Relaxed structures: Fm-3m Au(110) on Fm-3m SrF2(110)

6 cells of Au(110) on 3 of SrF2(110), with [1-11] along [1-1-2]; the film is strained by −0.7% and −0.7% in the plane and +1.2% along its normal. The learned potential PET-MAD placed the film on the substrate, for up to three pairs of terminations. DFT then relaxed up to 6 Å on each side of the interface, with the rest of the substrate held and the rest of the film rigid, and the same atoms of each slab alone.

The interface (Au48F54Sr27), relaxed in r2SCAN+rVV10:
129
Lattice="4.0827 5.7739 0 -8.1655 5.7739 0 0 0 43.2" pbc="T T F"
F -6.123 4.419 7.084
F -2.04 4.419 7.084
F 2.042 4.419 7.084
F -6.123 7.128 7.092
F -2.04 7.128 7.092
F 2.042 7.128 7.092
Sr 0 0 7.22
Sr -4.083 5.774 7.22
Sr 0 5.774 7.22
Sr -2.042 2.887 9.044
Sr 2.04 2.887 9.044
Sr -2.042 8.661 9.044
F 0.001 1.447 9.132
F -4.082 4.326 9.13
F 0.001 4.326 9.13
F -4.082 7.221 9.132
F 0.001 7.221 9.132
F -4.082 10.1 9.13
F -2.041 1.446 11.134
F -2.041 4.326 11.133
F 2.042 4.326 11.133
F -6.124 7.22 11.134
F -2.041 7.22 11.134
F -2.041 10.1 11.133
Sr -0.001 0 11.168
Sr -4.083 5.774 11.168
Sr -0.001 5.774 11.168
F 0 1.444 13.19
Sr -2.041 2.887 13.19
Sr 2.041 2.887 13.19
F -4.083 4.33 13.19
F 0 4.33 13.19
F -4.083 7.217 13.19
F 0 7.217 13.19
Sr -2.041 8.661 13.19
F -4.083 10.104 13.19
Sr 0 0 15.231
F -2.041 1.444 15.231
F -6.124 4.33 15.231
F -2.041 4.33 15.231
F 2.041 4.33 15.231
Sr -4.083 5.774 15.231
Sr 0 5.774 15.231
F -6.124 7.217 15.231
F -2.041 7.217 15.231
F 0 1.444 17.272
Sr -2.041 2.887 17.272
Sr 2.041 2.887 17.272
F -4.083 4.33 17.272
F 0 4.33 17.272
F -4.083 7.217 17.272
F 0 7.217 17.272
Sr -2.041 8.661 17.272
F -4.083 10.104 17.272
F -2.041 1.447 19.316
F -2.031 4.33 19.312
F 2.037 4.326 19.315
Sr -8.164 5.774 19.28
Sr -4.082 5.771 19.297
Sr 0.004 5.774 19.301
F -6.114 7.22 19.316
F -2.045 7.216 19.309
F -2.041 10.1 19.317
F 0.022 1.462 21.291
F -4.063 4.304 21.317
F -4.076 7.191 21.346
F -0.017 7.233 21.329
F -4.1 10.088 21.295
Sr -2.021 2.892 21.392
F 0.012 4.352 21.353
Sr -6.118 8.659 21.42
Sr -2.054 8.653 21.392
Sr -8.157 5.779 23.205
F -6.134 4.382 23.302
Sr -4.087 5.703 23.275
Sr 0.013 5.832 23.29
F 2.058 7.157 23.306
F -1.997 4.388 23.4
F 2.033 4.403 23.401
F -6.096 7.138 23.376
F -2.076 7.159 23.419
Au -3.956 2.864 25.949
Au -1.235 3.776 25.906
Au -2.61 7.735 25.892
Au 1.55 4.721 26.015
Au -5.392 6.782 26.046
Au -8.035 5.745 26.244
Au -3.277 5.304 27.194
Au -0.555 6.204 27.183
Au -1.964 1.428 27.31
Au -5.943 4.289 27.315
Au 0.754 2.428 27.389
Au -4.593 9.079 27.392
Au -3.949 2.863 28.846
Au -1.268 3.875 28.821
Au -2.555 7.63 28.809
Au 1.495 4.814 28.873
Au -5.319 6.691 28.892
Au -8.034 5.753 29.004
Au -1.931 1.454 30.299
Au 0.799 2.423 30.309
Au -5.97 4.271 30.299
Au -3.266 5.275 30.282
Au -0.552 6.233 30.28
Au -4.619 9.087 30.31
Au -3.95 2.866 31.802
Au -1.228 3.828 31.802
Au 1.494 4.791 31.802
Au -8.033 5.753 31.802
Au -5.311 6.715 31.802
Au -2.589 7.678 31.802
Au -1.906 1.422 33.237
Au 0.816 2.385 33.237
Au -5.989 4.309 33.237
Au -3.267 5.272 33.237
Au -0.545 6.234 33.237
Au -4.628 9.121 33.237
Au -3.948 2.863 34.821
Au -1.226 3.825 34.821
Au 1.496 4.788 34.821
Au -8.03 5.75 34.821
Au -5.309 6.712 34.821
Au -2.587 7.675 34.821
Au -1.906 1.419 36.11
Au 0.815 2.381 36.11
Au -5.989 4.306 36.11
Au -3.267 5.269 36.11
Au -0.545 6.231 36.11
Au -4.628 9.118 36.11

The strained slab of Fm-3m Au(110) alone (Au48), relaxed in r2SCAN+rVV10:
48
Lattice="4.0827 5.7739 0 -8.1655 5.7739 0 0 0 24" pbc="T T F"
Au -3.943 2.867 6.971
Au -1.221 3.829 6.971
Au 1.501 4.791 6.971
Au -8.026 5.753 6.971
Au -5.304 6.716 6.971
Au -2.582 7.678 6.971
Au -1.902 1.423 8.265
Au 0.82 2.385 8.265
Au -5.985 4.31 8.265
Au -3.263 5.272 8.265
Au -0.541 6.234 8.265
Au -4.624 9.121 8.265
Au -3.945 2.866 9.837
Au -1.223 3.829 9.837
Au 1.499 4.791 9.837
Au -8.027 5.753 9.837
Au -5.306 6.716 9.837
Au -2.584 7.678 9.837
Au -1.903 1.423 11.249
Au 0.818 2.385 11.249
Au -5.986 4.31 11.249
Au -3.264 5.272 11.249
Au -0.543 6.235 11.249
Au -4.625 9.121 11.249
Au -3.945 2.866 12.75
Au -1.223 3.829 12.75
Au 1.499 4.791 12.75
Au -8.028 5.753 12.75
Au -5.306 6.715 12.75
Au -2.584 7.678 12.75
Au -1.901 1.423 14.185
Au 0.821 2.385 14.185
Au -5.984 4.31 14.185
Au -3.262 5.272 14.185
Au -0.54 6.234 14.185
Au -4.623 9.121 14.185
Au -3.943 2.863 15.769
Au -1.221 3.826 15.769
Au 1.501 4.788 15.769
Au -8.026 5.75 15.769
Au -5.304 6.713 15.769
Au -2.582 7.675 15.769
Au -1.902 1.42 17.058
Au 0.82 2.382 17.058
Au -5.984 4.306 17.058
Au -3.263 5.269 17.058
Au -0.541 6.231 17.058
Au -4.623 9.118 17.058
